Relaxed structures from a DFT study of SiN(CH3)2 adsorbed on Si-terminated NiSi2(111)

They can include metastable forms and reference structures, such as a clean host or a free molecule. Learned potentials proposed many of the starting structures, and made any amorphous part.

A slab (C2H6NNi36Si73), relaxed in rev-vdW-DF2 with the first 54 atoms held:
118
Lattice="11.5344 0 0 -5.7672 9.9891 0 0 0 27.5" pbc="T T F"
Si 0 2.22 6
Si 3.845 2.22 6
Si 7.69 2.22 6
Si -1.922 5.55 6
Si 1.922 5.55 6
Si 5.767 5.55 6
Si -3.845 8.879 6
Si 0 8.879 6
Si 3.845 8.879 6
Ni 1.922 1.11 6.785
Ni 5.767 1.11 6.785
Ni 9.612 1.11 6.785
Ni 0 4.44 6.785
Ni 3.845 4.44 6.785
Ni 7.69 4.44 6.785
Ni -1.922 7.769 6.785
Ni 1.922 7.769 6.785
Ni 5.767 7.769 6.785
Si 0 0 7.57
Si 3.845 0 7.57
Si 7.69 0 7.57
Si -1.922 3.33 7.57
Si 1.922 3.33 7.57
Si 5.767 3.33 7.57
Si -3.845 6.659 7.57
Si 0 6.659 7.57
Si 3.845 6.659 7.57
Si 1.922 1.11 9.139
Si 5.767 1.11 9.139
Si 9.612 1.11 9.139
Si 0 4.44 9.139
Si 3.845 4.44 9.139
Si 7.69 4.44 9.139
Si -1.922 7.769 9.139
Si 1.922 7.769 9.139
Si 5.767 7.769 9.139
Ni 0 0 9.924
Ni 3.845 0 9.924
Ni 7.69 0 9.924
Ni -1.922 3.33 9.924
Ni 1.922 3.33 9.924
Ni 5.767 3.33 9.924
Ni -3.845 6.659 9.924
Ni 0 6.659 9.924
Ni 3.845 6.659 9.924
Si 0 2.22 10.709
Si 3.845 2.22 10.709
Si 7.69 2.22 10.709
Si -1.922 5.55 10.709
Si 1.922 5.55 10.709
Si 5.767 5.55 10.709
Si -3.845 8.879 10.709
Si 0 8.879 10.709
Si 3.845 8.879 10.709
Si -1.892 3.303 12.274
Si 1.956 3.31 12.277
Si 5.799 3.311 12.272
Si -3.816 6.638 12.275
Si 0.037 6.637 12.277
Si 3.878 6.639 12.277
Si -5.744 9.975 12.273
Si -1.89 9.974 12.275
Si 1.96 9.975 12.274
Ni -1.889 5.512 13.05
Ni -3.829 8.87 13.045
Ni 0.049 8.868 13.05
Ni 0.036 2.204 13.075
Ni 3.883 2.199 13.061
Ni 7.72 2.202 13.08
Ni 1.959 5.528 13.061
Ni 5.804 5.526 13.061
Ni 3.876 8.855 13.075
Si -1.889 7.749 13.764
Si 1.962 1.091 13.861
Si 5.801 1.089 13.871
Si 9.649 1.087 13.857
Si 0.039 4.424 13.864
Si 3.884 4.416 13.859
Si 7.724 4.42 13.87
Si 1.955 7.743 13.865
Si 5.802 7.743 13.861
Si 3.901 2.211 15.445
Si -1.887 5.507 15.434
Si 5.802 5.504 15.445
Si -3.809 8.857 15.421
Si 0.054 8.868 15.434
Si 0.07 2.19 15.458
Si 7.74 2.189 15.461
Si 1.989 5.51 15.451
Si 3.903 8.831 15.458
Ni -1.876 7.742 16.003
Ni 1.999 1.078 16.175
Ni 5.815 1.079 16.195
Ni 9.682 1.068 16.158
Ni 0.051 4.429 16.178
Ni 3.891 4.412 16.174
Ni 7.739 4.412 16.195
Ni 1.954 7.727 16.18
Ni 5.832 7.718 16.175
Si -1.866 3.288 16.881
Si 1.969 3.296 16.909
Si 5.811 3.304 16.915
Si 3.896 6.634 16.91
Si 0.003 6.654 16.911
Si -5.69 9.943 16.912
Si 1.985 9.959 16.883
Si -3.752 6.635 16.966
Si -1.854 9.918 16.967
Si -2.283 7.975 18.411
N -0.583 6.987 18.727
H -1.592 5.125 18.954
H 0.535 8.783 18.975
C -0.877 5.753 19.501
C 0.341 7.845 19.513
H 0.049 5.178 19.66
H 1.298 7.323 19.668
H -1.315 6.034 20.472
H -0.123 8.077 20.485

A slab (C2H6NNi36Si73), relaxed in rev-vdW-DF2 with the first 54 atoms held:
118
Lattice="11.5344 0 0 -5.7672 9.9891 0 0 0 27.5" pbc="T T F"
Si 0 2.22 6
Si 3.845 2.22 6
Si 7.69 2.22 6
Si -1.922 5.55 6
Si 1.922 5.55 6
Si 5.767 5.55 6
Si -3.845 8.879 6
Si 0 8.879 6
Si 3.845 8.879 6
Ni 1.922 1.11 6.785
Ni 5.767 1.11 6.785
Ni 9.612 1.11 6.785
Ni 0 4.44 6.785
Ni 3.845 4.44 6.785
Ni 7.69 4.44 6.785
Ni -1.922 7.769 6.785
Ni 1.922 7.769 6.785
Ni 5.767 7.769 6.785
Si 0 0 7.57
Si 3.845 0 7.57
Si 7.69 0 7.57
Si -1.922 3.33 7.57
Si 1.922 3.33 7.57
Si 5.767 3.33 7.57
Si -3.845 6.659 7.57
Si 0 6.659 7.57
Si 3.845 6.659 7.57
Si 1.922 1.11 9.139
Si 5.767 1.11 9.139
Si 9.612 1.11 9.139
Si 0 4.44 9.139
Si 3.845 4.44 9.139
Si 7.69 4.44 9.139
Si -1.922 7.769 9.139
Si 1.922 7.769 9.139
Si 5.767 7.769 9.139
Ni 0 0 9.924
Ni 3.845 0 9.924
Ni 7.69 0 9.924
Ni -1.922 3.33 9.924
Ni 1.922 3.33 9.924
Ni 5.767 3.33 9.924
Ni -3.845 6.659 9.924
Ni 0 6.659 9.924
Ni 3.845 6.659 9.924
Si 0 2.22 10.709
Si 3.845 2.22 10.709
Si 7.69 2.22 10.709
Si -1.922 5.55 10.709
Si 1.922 5.55 10.709
Si 5.767 5.55 10.709
Si -3.845 8.879 10.709
Si 0 8.879 10.709
Si 3.845 8.879 10.709
Si -1.891 3.326 12.272
Si 1.949 3.313 12.276
Si 5.797 3.31 12.275
Si -3.802 6.632 12.272
Si 0.04 6.646 12.271
Si 3.883 6.641 12.276
Si -5.737 9.969 12.277
Si -1.892 9.964 12.276
Si 1.96 9.975 12.276
Ni 0.02 2.209 13.047
Ni -3.809 8.841 13.048
Ni 3.875 2.197 13.068
Ni 7.726 2.214 13.056
Ni -1.868 5.541 13.095
Ni 1.959 5.531 13.055
Ni 5.812 5.522 13.057
Ni 0.038 8.861 13.053
Ni 3.879 8.858 13.062
Si 1.942 1.079 13.797
Si 5.809 1.091 13.837
Si 3.886 4.421 13.841
Si 9.646 1.094 13.853
Si 0.053 4.415 13.893
Si 7.738 4.426 13.867
Si 1.957 7.745 13.858
Si 5.808 7.741 13.853
Si -1.879 7.763 13.891
Si 0.038 2.203 15.439
Si 3.879 2.176 15.444
Si 7.733 2.202 15.441
Si 1.986 5.549 15.44
Si 5.826 5.5 15.442
Si -3.786 8.826 15.439
Si 0.086 8.839 15.439
Si 3.908 8.851 15.443
Si -1.838 5.537 15.485
Ni 1.914 1.042 16.062
Ni 5.819 1.079 16.126
Ni 3.898 4.401 16.131
Ni 9.647 1.09 16.156
Ni 0.091 4.414 16.214
Ni 7.764 4.419 16.172
Ni 1.999 7.75 16.168
Ni 5.823 7.713 16.154
Ni -1.845 7.769 16.215
Si -1.851 3.303 16.897
Si 5.817 3.295 16.916
Si -3.779 6.641 16.896
Si 0.079 6.642 16.934
Si 3.903 6.607 16.898
Si 5.788 9.939 16.877
Si 1.961 9.973 16.891
Si 3.898 0.025 16.986
Si 2.021 3.27 16.986
Si 2.702 1.501 18.411
N 1.779 0.964 19.762
H -0.323 1.236 19.813
H -4.816 9.002 19.793
H 0.644 2.737 19.887
H -3.031 9.075 19.855
C 0.604 1.69 20.219
C -3.952 9.566 20.2
H 0.545 1.671 21.32
H -3.99 9.509 21.301
